Relaxed structures from a DFT study of interstitial H near the interface of GeO2 on Ge(001)

They can include metastable forms and reference structures, such as a clean host or a free molecule. Learned potentials proposed many of the starting structures, and made any amorphous part.

A periodic cell (Ge124H7O63, charge -1), relaxed in r2SCAN:
194
Lattice="11.3532 0 0 0 11.3532 0 0.4811 -0.3806 28.5721" pbc="T T T"
O 5.015 4.811 0.13
H 4.351 9.272 0.057
O 5.78 0.572 0.529
O 3.155 2.825 0.838
O 8.586 8.223 0.797
H 11.161 5.411 1.047
Ge 7.193 1.352 1.284
Ge 2.008 7.426 1.273
Ge 9.764 9.47 1.328
Ge 1.964 1.637 1.433
Ge 4.277 4.021 1.531
Ge 10.182 4.342 1.525
Ge 3.854 9.151 1.479
Ge 7.456 7.104 1.66
Ge 8.585 11.183 2.647
Ge 2.931 5.631 2.748
Ge 0.191 8.385 2.67
Ge 3.048 11.164 2.699
Ge 0.175 2.732 2.759
Ge 5.913 2.767 2.829
Ge 5.729 8.343 2.856
Ge 8.743 5.58 3.024
Ge 10.061 1.249 4.091
Ge 4.484 1.239 4.16
Ge 1.548 4.184 4.197
Ge 7.181 9.848 4.175
Ge 1.522 9.869 4.155
Ge 7.258 4.152 4.314
Ge 4.391 6.897 4.279
Ge 10.215 7.03 4.274
Ge 3.02 2.713 5.539
Ge 8.706 2.678 5.608
Ge 2.961 8.413 5.588
Ge 8.675 8.445 5.575
Ge 0.108 11.244 5.594
Ge 5.811 5.531 5.712
Ge 0.201 5.57 5.695
Ge 5.85 11.243 5.667
Ge 1.567 1.321 6.976
Ge 10.101 4.125 7.041
Ge 7.269 7.012 7.017
Ge 4.401 9.81 7.028
Ge 7.285 1.297 7.067
Ge 4.397 4.09 7.076
Ge 1.609 6.994 7.084
Ge 10.068 9.833 7.054
Ge 2.977 -0.103 8.408
Ge 8.669 5.571 8.421
Ge 8.68 -0.111 8.506
Ge 0.181 2.721 8.451
Ge 5.85 2.701 8.477
Ge 3.013 5.554 8.496
Ge 0.147 8.4 8.462
Ge 5.841 8.406 8.452
Ge 1.593 9.824 9.85
Ge 4.392 1.288 9.861
Ge 10.129 1.31 9.898
Ge 1.578 4.13 9.904
Ge 7.267 4.166 9.857
Ge 4.454 6.98 9.899
Ge 10.075 6.967 9.873
Ge 7.241 9.818 9.906
Ge 0.204 -0.131 11.293
Ge 5.777 -0.127 11.295
Ge 3.015 2.71 11.317
Ge 8.71 2.782 11.267
Ge 5.854 5.542 11.313
Ge 11.497 5.558 11.296
Ge 3.022 8.428 11.284
Ge 8.667 8.383 11.31
Ge 7.201 1.385 12.586
Ge 1.629 1.252 12.744
Ge 4.416 4.148 12.749
Ge 1.591 6.994 12.662
Ge 7.246 6.96 12.744
Ge 10.137 9.801 12.691
Ge 10.116 4.153 12.769
Ge 4.388 9.831 12.793
Ge 8.633 -0.045 13.892
Ge 5.84 2.713 14.148
Ge 11.584 2.683 14.123
Ge 2.964 5.587 14.118
Ge 0.238 8.383 14.144
Ge 8.694 5.596 14.185
Ge 5.79 8.355 14.163
Ge 3.001 -0.112 14.305
Ge 7.326 9.852 15.317
Ge 10.065 1.233 15.386
Ge 1.658 4.093 15.557
Ge 7.255 4.148 15.557
Ge 4.279 7.012 15.637
Ge 10.201 6.959 15.592
Ge 4.529 1.277 15.69
Ge 1.573 9.765 15.749
Ge 9.18 8.945 16.582
Ge 10.903 10.76 16.741
Ge 8.917 2.854 16.792
Ge 11.359 5.246 16.927
Ge 5.668 5.455 16.885
Ge 6.04 11.122 16.896
Ge 3.373 3.034 17.03
O 10.044 4.116 17.255
Ge 2.983 8.407 17.312
O 4.54 4.269 17.585
H 6.942 0.619 17.788
O 6.475 6.476 18.095
O 8.432 8.859 18.195
O 8.434 2.153 18.343
H 0.549 5.57 18.298
O 10.797 0.151 18.36
Ge 4.731 9.75 18.416
O 2.587 2.485 18.493
O 2.109 7.413 18.574
O 10.703 7.487 19.306
O 4.034 11.078 19.299
O 6.886 4.048 19.611
O 5.597 8.743 19.589
O 1.122 9.729 19.633
Ge 6.405 7.205 19.696
Ge 9.23 8.39 19.678
Ge 8.316 3.039 19.85
Ge 0.977 7.996 19.797
Ge 11.108 10.787 19.92
O 9.824 3.881 20.085
Ge 2.754 2.834 20.226
O 3.913 4.137 20.422
O 8 7.429 20.434
O 9.763 9.821 20.54
O 1.278 3.71 20.621
Ge 5.585 4.429 20.771
O 5.589 6.185 20.847
O 5.376 1.703 20.919
Ge 4.261 0.183 21.007
O 11.465 0.746 20.968
O 2.851 1.349 21.095
O 8.127 1.98 21.227
Ge 11.056 3.836 21.321
O 1.227 7.585 21.478
H 5.571 10.804 21.494
O 3.274 10.278 21.949
O 10.869 5.402 22.047
Ge 6.585 2.13 22.079
O 6.198 3.843 22.312
O 10.74 2.738 22.645
O 5.54 8.396 22.585
Ge 11.261 1.073 22.67
Ge 0.386 6.708 22.756
Ge 4.239 9.491 23.135
O 10.088 -0.06 23.244
O 3.403 2.871 23.578
O 10.4 7.546 23.58
O 6.836 1.473 23.656
O 7.641 6.452 23.673
O 1.27 0.969 23.766
Ge 6.03 7.178 23.758
H 3.846 3.657 23.924
O 1.635 6.219 23.886
O 4.609 6.109 23.977
O 3.127 8.591 24.159
O 4.906 10.747 24.195
O 7.861 10.338 24.529
Ge 6.46 0.043 24.563
Ge 2.118 2.256 24.582
Ge 9.183 6.713 24.56
Ge 3.119 6.901 24.55
Ge 9.441 -0.275 24.856
O 1.045 3.591 24.93
O 9.995 5.226 25.05
O 5.975 8.207 25.191
O 10.343 9.808 25.641
H 9.37 1.001 25.667
Ge 11.201 4.322 25.945
O 2.85 1.56 26.018
O 8.702 7.583 26.021
O 6.392 0.638 26.224
O 3.028 6.628 26.285
O 1.632 10.277 26.417
Ge 7.065 7.993 26.515
O 10.359 3.001 26.756
O 11.802 7.785 26.886
Ge 11.494 9.499 26.883
Ge 2.651 0.181 27.048
O 0.72 5.154 27.231
O 6.365 6.608 27.319
Ge 1.674 6.634 27.415
O 6.892 9.441 27.49
O 4.167 10.762 27.476
Ge 5.916 10.923 27.505
O 8.119 4.352 27.653
Ge 9.362 3.221 28.191
Ge 6.949 5.406 28.447
O 1.777 0.669 28.49
O 8.611 1.649 28.51
O 10.849 9.932 28.461

A periodic cell (Ge124H7O63, charge -1), relaxed in r2SCAN:
194
Lattice="11.3532 0 0 0 11.3532 0 0.4811 -0.3806 28.5721" pbc="T T T"
O 5.001 4.828 0.114
H 4.351 9.279 0.06
O 5.784 0.561 0.57
O 3.159 2.818 0.821
O 8.575 8.215 0.789
H 11.143 5.411 1.02
Ge 7.206 1.348 1.308
Ge 2.026 7.426 1.267
Ge 9.759 9.46 1.312
Ge 1.968 1.635 1.434
Ge 4.277 4.019 1.515
Ge 10.178 4.345 1.535
Ge 3.86 9.156 1.484
Ge 7.449 7.097 1.658
Ge 2.934 5.625 2.742
Ge 0.193 8.381 2.652
Ge 3.05 11.165 2.704
Ge 8.595 11.171 2.652
Ge 0.178 2.733 2.756
Ge 5.913 2.773 2.827
Ge 5.73 8.34 2.858
Ge 8.739 5.582 3.03
Ge 10.064 1.247 4.089
Ge 1.517 9.864 4.147
Ge 4.485 1.243 4.16
Ge 1.548 4.184 4.195
Ge 7.182 9.842 4.178
Ge 7.254 4.153 4.317
Ge 4.388 6.893 4.276
Ge 10.215 7.034 4.27
Ge 3.016 2.711 5.539
Ge 8.702 2.674 5.605
Ge 2.954 8.408 5.582
Ge 8.674 8.442 5.579
Ge 0.106 11.238 5.59
Ge 5.805 5.529 5.713
Ge 0.196 5.568 5.69
Ge 5.847 11.241 5.664
Ge 1.561 1.316 6.971
Ge 10.095 4.122 7.036
Ge 7.263 7.007 7.017
Ge 4.393 9.806 7.022
Ge 7.279 1.296 7.066
Ge 4.39 4.088 7.075
Ge 1.602 6.992 7.08
Ge 10.064 9.834 7.054
Ge 2.969 -0.108 8.403
Ge 0.171 2.714 8.445
Ge 8.659 5.561 8.42
Ge 5.831 8.402 8.447
Ge 8.671 -0.113 8.504
Ge 5.841 2.699 8.475
Ge 3.004 5.551 8.492
Ge 11.494 8.396 8.46
Ge 1.585 9.822 9.848
Ge 4.383 1.283 9.854
Ge 10.114 1.311 9.899
Ge 1.567 4.124 9.895
Ge 7.256 4.16 9.862
Ge 4.443 6.975 9.895
Ge 10.06 6.964 9.865
Ge 7.23 9.815 9.901
Ge 5.766 -0.131 11.289
Ge 11.537 -0.139 11.286
Ge 3.007 2.708 11.307
Ge 8.688 2.77 11.28
Ge 5.846 5.545 11.315
Ge 11.475 5.544 11.279
Ge 3.014 8.423 11.281
Ge 8.65 8.377 11.305
Ge 7.187 1.359 12.606
Ge 1.563 6.984 12.632
Ge 1.613 1.252 12.721
Ge 4.414 4.141 12.743
Ge 10.114 9.793 12.687
Ge 10.086 4.16 12.767
Ge 7.232 6.966 12.755
Ge 4.392 9.822 12.789
Ge 8.606 -0.082 13.921
Ge 11.551 2.674 14.093
Ge 2.945 5.591 14.078
Ge 11.552 8.352 14.116
Ge 5.835 2.709 14.16
Ge 8.679 5.613 14.205
Ge 5.802 8.375 14.192
Ge 2.976 -0.13 14.265
Ge 10.045 1.225 15.372
Ge 7.363 9.818 15.418
Ge 1.601 4.12 15.493
Ge 7.243 4.157 15.582
Ge 4.247 7.018 15.601
Ge 10.157 7.007 15.628
Ge 4.488 1.255 15.66
Ge 1.52 9.757 15.67
Ge 10.914 10.774 16.738
Ge 8.948 2.873 16.792
Ge 9.157 8.914 16.83
Ge 6.029 -0.197 16.899
Ge 3.282 3.02 16.924
Ge 11.347 5.285 16.906
Ge 5.593 5.445 16.865
Ge 2.953 8.445 17.242
O 10.097 4.096 17.308
O 4.465 4.219 17.505
H 6.893 0.682 17.8
O 6.301 6.444 18.133
O 11.32 0.329 18.212
H 0.607 5.621 18.248
O 8.369 8.578 18.347
O 8.503 2.139 18.351
O 2.425 2.501 18.387
Ge 4.696 9.757 18.363
O 2.149 7.525 18.578
O 10.745 7.697 19.1
O 3.943 -0.234 19.223
O 6.747 3.909 19.537
O 5.428 8.746 19.613
Ge 6.345 7.246 19.701
Ge 8.249 3.026 19.831
Ge 0.958 8.068 19.773
Ge 11.141 10.933 19.786
O 1.133 9.805 19.923
O 9.561 10.264 19.929
Ge 9.284 8.439 19.98
Ge 2.564 2.952 20.069
O 9.645 4.002 20.188
O 3.844 4.11 20.244
O 7.856 7.445 20.504
O 1.134 3.804 20.572
Ge 5.488 4.432 20.671
Ge 3.956 0.231 20.892
O 11.487 0.885 20.888
O 5.528 6.154 20.851
O 2.834 1.547 21.068
O 8.024 1.939 21.178
O 5.577 0.718 21.34
Ge 10.934 3.892 21.358
O 1.27 7.468 21.402
H 9.87 8.287 21.404
O 3.511 10.226 21.883
Ge 6.539 1.953 22.102
O 5.861 3.567 22.158
O 10.829 5.406 22.186
Ge 11.234 1.094 22.593
O 10.653 2.74 22.642
O 5.708 8.426 22.578
Ge 0.436 6.727 22.75
O 10.11 -0.098 23.157
Ge 4.434 9.503 23.163
O 3.407 2.81 23.59
O 1.262 0.969 23.674
O 6.945 1.566 23.744
O 7.736 6.431 23.72
O 10.537 7.557 23.713
O 1.737 6.239 23.839
Ge 6.147 7.191 23.765
H 3.889 3.562 23.955
O 4.705 6.152 23.965
O 3.24 8.632 24.098
O 5.025 10.823 24.155
Ge 3.199 6.937 24.517
Ge 6.561 0.117 24.626
Ge 2.093 2.219 24.567
Ge 9.274 6.721 24.619
O 7.933 10.383 24.572
Ge 9.544 -0.267 24.81
O 1.014 3.552 24.89
O 10.004 5.216 25.156
O 6.06 8.244 25.181
H 9.543 1.032 25.591
O 10.449 9.815 25.578
O 2.795 1.5 26.002
Ge 11.244 4.298 25.979
O 8.763 7.628 26.05
O 6.437 0.667 26.288
O 3.08 6.713 26.257
Ge 7.117 8.006 26.533
O 1.701 10.166 26.477
O 10.405 2.986 26.805
O 11.788 7.728 26.907
Ge 11.513 9.449 26.88
Ge 2.658 0.137 27.064
O 0.858 5.106 27.21
O 6.406 6.599 27.284
Ge 1.732 6.634 27.398
O 6.921 9.445 27.515
O 4.201 10.76 27.456
Ge 5.944 10.923 27.541
O 8.112 4.319 27.658
Ge 9.364 3.206 28.211
Ge 6.953 5.397 28.438
O 10.813 9.912 28.424
O 1.784 0.639 28.497
O 8.62 1.629 28.521

A periodic cell (Ge124H7O63, net moment 1 μB), relaxed in r2SCAN:
194
Lattice="11.3532 0 0 0 11.3532 0 0.4811 -0.3806 28.5721" pbc="T T T"
O 4.993 4.841 0.13
H 4.376 9.302 0.107
O 5.797 0.453 0.615
O 3.18 2.806 0.838
O 8.601 8.222 0.773
H 11.138 5.372 0.982
Ge 7.199 1.328 1.326
Ge 2.046 7.415 1.277
Ge 9.808 9.432 1.332
Ge 1.987 1.647 1.501
Ge 4.282 4.023 1.541
Ge 10.177 4.319 1.528
Ge 3.869 9.155 1.531
Ge 7.459 7.121 1.65
Ge 8.637 11.171 2.65
Ge 0.22 8.352 2.688
Ge 3.079 11.169 2.736
Ge 0.188 2.743 2.789
Ge 5.918 2.764 2.845
Ge 2.946 5.624 2.777
Ge 5.761 8.358 2.874
Ge 8.744 5.58 3.01
Ge 10.091 1.236 4.112
Ge 4.501 1.241 4.193
Ge 1.568 4.181 4.228
Ge 7.222 9.844 4.189
Ge 1.545 9.854 4.169
Ge 7.28 4.144 4.321
Ge 4.427 6.89 4.289
Ge 10.222 7.014 4.282
Ge 3.042 2.71 5.562
Ge 8.732 2.671 5.614
Ge 2.991 8.402 5.596
Ge 8.702 8.438 5.59
Ge 0.141 11.235 5.612
Ge 5.843 5.524 5.725
Ge 0.216 5.565 5.712
Ge 5.885 11.239 5.678
Ge 1.595 1.31 6.998
Ge 7.298 7.002 7.034
Ge 4.432 9.799 7.038
Ge 7.314 1.294 7.081
Ge 4.422 4.086 7.089
Ge 10.127 4.112 7.057
Ge 1.633 6.988 7.094
Ge 10.095 9.824 7.066
Ge 3.008 -0.112 8.419
Ge 8.701 5.564 8.434
Ge 0.212 2.711 8.466
Ge 5.878 2.699 8.484
Ge 3.043 5.553 8.502
Ge 0.181 8.398 8.47
Ge 5.871 8.393 8.465
Ge 8.712 11.237 8.514
Ge 4.428 1.279 9.868
Ge 10.161 1.298 9.912
Ge 1.613 4.124 9.915
Ge 7.296 4.159 9.865
Ge 4.478 6.969 9.911
Ge 10.112 6.96 9.882
Ge 1.622 9.816 9.862
Ge 7.273 9.811 9.914
Ge 0.233 -0.146 11.308
Ge 5.812 -0.133 11.303
Ge 3.053 2.7 11.324
Ge 8.742 2.776 11.269
Ge 5.884 5.53 11.322
Ge 11.534 5.554 11.304
Ge 3.057 8.426 11.29
Ge 8.704 8.38 11.317
Ge 7.242 1.374 12.594
Ge 1.667 1.237 12.747
Ge 1.622 6.995 12.667
Ge 7.277 6.957 12.742
Ge 10.166 9.789 12.72
Ge 4.459 4.128 12.767
Ge 10.144 4.145 12.765
Ge 4.42 9.821 12.798
Ge 8.659 -0.05 13.918
Ge 0.258 2.669 14.105
Ge 2.999 5.585 14.106
Ge 5.894 2.689 14.17
Ge 8.728 5.596 14.175
Ge 0.275 8.367 14.17
Ge 5.832 8.359 14.164
Ge 3.039 -0.13 14.309
Ge 10.11 1.223 15.395
Ge 7.352 9.843 15.354
Ge 1.665 4.099 15.518
Ge 7.319 4.139 15.565
Ge 10.22 6.939 15.606
Ge 4.325 7.005 15.623
Ge 4.571 1.231 15.704
Ge 1.613 9.761 15.772
Ge 9.208 8.928 16.603
Ge 8.992 2.86 16.799
Ge 10.936 10.752 16.765
Ge 3.389 3.026 16.932
Ge 11.393 5.231 16.926
Ge 5.683 5.421 16.857
Ge 6.078 11.089 16.977
Ge 3.029 8.366 17.311
O 10.154 4.045 17.379
O 4.537 4.25 17.562
H 6.968 0.578 17.887
O 6.446 6.429 18.154
O 8.426 8.814 18.225
O 8.442 2.138 18.34
H 0.636 5.584 18.27
O 10.833 0.165 18.394
O 2.611 2.449 18.429
Ge 4.763 9.673 18.497
O 2.174 7.371 18.598
O 10.73 7.466 19.309
O 3.984 11.009 19.374
O 6.716 3.899 19.586
O 1.169 9.702 19.63
Ge 6.487 7.143 19.72
Ge 9.274 8.386 19.684
Ge 8.219 2.993 19.829
Ge 1.012 7.967 19.768
O 5.55 8.652 19.824
Ge 11.156 10.765 19.923
Ge 2.636 3.016 20.07
O 9.597 3.983 20.194
O 3.826 4.276 20.332
O 1.109 3.754 20.437
O 8.047 7.441 20.487
O 9.808 9.811 20.556
Ge 5.5 4.414 20.752
Ge 3.956 0.257 20.992
O 11.647 0.649 21.015
O 5.76 6.14 20.998
O 2.952 1.658 21.124
O 7.992 1.877 21.161
Ge 10.948 3.864 21.29
O 5.591 0.6 21.515
O 1.259 7.583 21.459
H 5.48 8.55 21.56
O 10.858 5.411 22.047
O 3.401 10.302 22.024
Ge 6.558 1.905 22.158
O 5.84 3.503 22.204
O 10.682 2.692 22.546
O 5.562 8.544 22.556
Ge 11.297 1.065 22.675
Ge 0.395 6.72 22.724
O 10.116 -0.046 23.267
Ge 4.258 9.628 23.366
O 7.68 6.403 23.519
O 10.41 7.56 23.536
O 1.355 1 23.703
O 3.391 2.93 23.672
O 4.598 6.134 23.736
Ge 6.08 7.071 23.651
O 6.943 1.593 23.814
O 1.666 6.215 23.811
H 3.992 3.514 24.148
O 3.169 8.589 24.197
O 4.992 10.852 24.323
Ge 9.201 6.702 24.502
Ge 3.134 6.854 24.512
Ge 2.09 2.288 24.64
O 7.892 10.4 24.579
Ge 6.563 0.166 24.732
O 0.893 3.536 24.839
Ge 9.518 -0.286 24.903
O 9.943 5.199 24.983
O 5.973 8.161 25.013
O 10.366 9.738 25.617
H 9.491 0.984 25.729
Ge 11.125 4.294 25.93
O 8.643 7.6 25.899
O 2.803 1.638 26.094
O 3.104 6.463 26.198
O 1.593 10.411 26.345
O 6.419 0.712 26.376
Ge 7.007 7.97 26.428
O 0.646 7.781 26.624
O 10.281 2.985 26.741
Ge 11.566 9.45 26.834
Ge 2.618 0.233 27.11
O 0.686 5.146 27.147
O 6.344 6.562 27.195
O 6.824 9.431 27.347
Ge 1.727 6.577 27.365
O 4.143 10.773 27.428
Ge 5.88 10.916 27.581
O 8.097 4.361 27.653
Ge 9.315 3.206 28.213
Ge 6.926 5.43 28.43
O 10.955 9.803 28.432
O 8.54 1.639 28.501
O 1.766 0.657 28.565

A periodic cell (Ge124H7O63, charge -1), relaxed in r2SCAN:
194
Lattice="11.3532 0 0 0 11.3532 0 0.4811 -0.3806 28.5721" pbc="T T T"
O 5.03 4.865 0.115
H 4.397 9.229 0.091
O 6.003 0.275 0.602
O 3.171 2.856 0.838
O 8.587 8.277 0.83
H 11.12 5.452 1.055
Ge 7.254 1.317 1.31
Ge 2.062 7.46 1.322
Ge 9.784 9.498 1.339
Ge 1.951 1.687 1.409
Ge 4.304 4.058 1.507
Ge 3.875 9.184 1.509
Ge 10.16 4.386 1.577
Ge 7.417 7.133 1.572
Ge 0.208 8.4 2.672
Ge 3.03 11.198 2.682
Ge 8.648 11.207 2.7
Ge 0.185 2.777 2.77
Ge 5.917 2.761 2.795
Ge 2.967 5.653 2.764
Ge 5.745 8.362 2.861
Ge 8.684 5.631 3.009
Ge 4.474 1.262 4.143
Ge 10.097 1.283 4.123
Ge 1.565 4.215 4.202
Ge 1.523 9.892 4.156
Ge 7.196 9.864 4.179
Ge 7.248 4.155 4.298
Ge 4.415 6.918 4.293
Ge 10.188 7.055 4.258
Ge 3.022 2.732 5.54
Ge 8.704 2.701 5.61
Ge 2.963 8.43 5.586
Ge 8.675 8.465 5.585
Ge 0.124 11.261 5.615
Ge 5.815 5.532 5.716
Ge 0.184 5.593 5.678
Ge 5.841 11.259 5.652
Ge 1.577 1.34 6.985
Ge 10.097 4.146 7.042
Ge 7.269 7.019 7.016
Ge 4.396 9.828 7.028
Ge 7.273 1.313 7.06
Ge 4.391 4.104 7.079
Ge 1.592 7.012 7.074
Ge 10.063 9.852 7.06
Ge 2.972 -0.09 8.416
Ge 0.175 2.734 8.449
Ge 8.663 5.584 8.428
Ge 5.834 8.412 8.445
Ge 8.663 -0.098 8.502
Ge 5.838 2.712 8.478
Ge 2.994 5.566 8.487
Ge 11.489 8.413 8.464
Ge 4.385 1.298 9.868
Ge 10.116 1.321 9.889
Ge 1.567 4.142 9.906
Ge 7.253 4.178 9.856
Ge 4.433 6.992 9.886
Ge 10.06 6.983 9.88
Ge 1.573 9.839 9.851
Ge 7.228 9.823 9.904
Ge 5.761 -0.128 11.295
Ge 11.525 -0.127 11.296
Ge 2.999 2.715 11.321
Ge 8.693 2.782 11.257
Ge 5.832 5.557 11.305
Ge 11.476 5.563 11.294
Ge 3.003 8.438 11.273
Ge 8.648 8.396 11.323
Ge 7.199 1.371 12.578
Ge 1.562 7.014 12.646
Ge 1.602 1.252 12.739
Ge 4.407 4.157 12.745
Ge 7.211 6.976 12.748
Ge 10.105 9.815 12.72
Ge 10.088 4.152 12.756
Ge 4.362 9.832 12.79
Ge 8.596 -0.04 13.943
Ge 5.847 2.706 14.124
Ge 11.542 2.673 14.11
Ge 2.933 5.604 14.086
Ge 8.658 5.591 14.165
Ge 5.754 8.373 14.181
Ge 11.567 8.386 14.152
Ge 2.961 -0.127 14.3
Ge 10.046 1.239 15.427
Ge 7.266 9.865 15.382
Ge 1.599 4.124 15.499
Ge 4.501 1.282 15.638
Ge 7.257 4.124 15.553
Ge 4.227 7.015 15.628
Ge 10.149 6.957 15.569
Ge 1.532 9.763 15.781
Ge 9.131 8.919 16.609
Ge 8.939 2.882 16.846
Ge 5.625 5.428 16.807
Ge 10.848 10.737 16.779
Ge 3.327 3.049 16.902
Ge 11.333 5.275 16.904
Ge 5.97 -0.182 16.951
Ge 2.934 8.388 17.347
O 10.092 4.102 17.369
O 4.468 4.274 17.543
H 6.876 0.677 17.833
O 6.526 6.468 17.95
H 0.601 5.689 18.216
O 8.423 8.777 18.235
O 2.542 2.367 18.331
O 10.684 0.084 18.411
O 8.454 2.159 18.39
Ge 4.663 9.748 18.448
O 2.101 7.463 18.678
O 10.707 7.448 19.405
O 6.665 3.896 19.512
O 3.818 10.896 19.468
Ge 6.386 7.137 19.561
O 5.621 8.728 19.568
Ge 9.194 8.292 19.73
O 1.033 9.751 19.774
Ge 8.16 3.024 19.881
Ge 0.962 8.007 19.922
Ge 2.465 2.884 20.003
Ge 10.96 10.748 19.991
O 0.94 3.683 20.224
O 3.723 4.029 20.331
O 9.497 4.059 20.276
O 7.935 7.286 20.397
O 5.32 6.136 20.505
Ge 5.386 4.397 20.633
O 9.639 9.748 20.606
O 11.272 0.746 21
O 2.574 1.487 21.027
Ge 3.798 0.25 21.065
O 5.397 0.929 21.25
O 7.924 1.913 21.206
Ge 10.92 3.928 21.284
H 5.607 9.127 21.34
O 1.284 7.638 21.589
O 11.007 5.484 21.992
Ge 6.44 1.992 22.15
O 5.875 3.659 22.151
O 5.841 9.159 22.285
O 3.361 10.469 22.283
O 10.774 2.83 22.626
Ge 11.205 1.143 22.704
Ge 0.478 6.72 22.888
Ge 4.475 9.537 23.312
O 9.987 0.12 23.365
Ge 6.311 6.511 23.426
O 3.496 2.783 23.585
O 1.282 0.962 23.689
O 10.465 7.49 23.691
O 6.795 1.537 23.774
H 3.834 3.66 23.852
O 1.711 6.2 23.995
O 3.357 8.392 23.95
O 4.573 5.681 24.15
O 7.94 5.837 24.139
O 5.022 10.673 24.535
Ge 2.204 2.163 24.572
Ge 3.305 6.751 24.588
O 6.127 7.939 24.689
O 7.939 10.415 24.727
Ge 6.547 0.122 24.758
Ge 9.354 6.593 24.775
Ge 9.549 -0.266 25.019
O 1.16 3.471 25.022
O 10.424 5.35 25.388
O 10.611 9.81 25.557
H 9.553 0.929 25.949
O 2.927 1.331 25.926
O 8.743 7.692 26.038
Ge 11.486 4.258 26.168
Ge 6.991 7.905 26.181
O 6.445 0.722 26.407
O 3.118 6.899 26.351
O 1.799 10.034 26.659
O 10.535 2.984 26.933
Ge 11.546 9.393 26.949
Ge 2.671 0.113 27.121
O 6.347 6.524 27.076
O 11.761 7.668 27.109
O 6.632 9.299 27.216
O 1.152 5.027 27.38
Ge 1.821 6.662 27.491
O 8.153 4.333 27.638
Ge 5.937 10.864 27.554
O 4.197 10.903 27.747
Ge 9.385 3.231 28.246
Ge 6.95 5.45 28.298
O 10.787 9.955 28.437
O 1.733 0.771 28.456
O 8.635 1.651 28.534
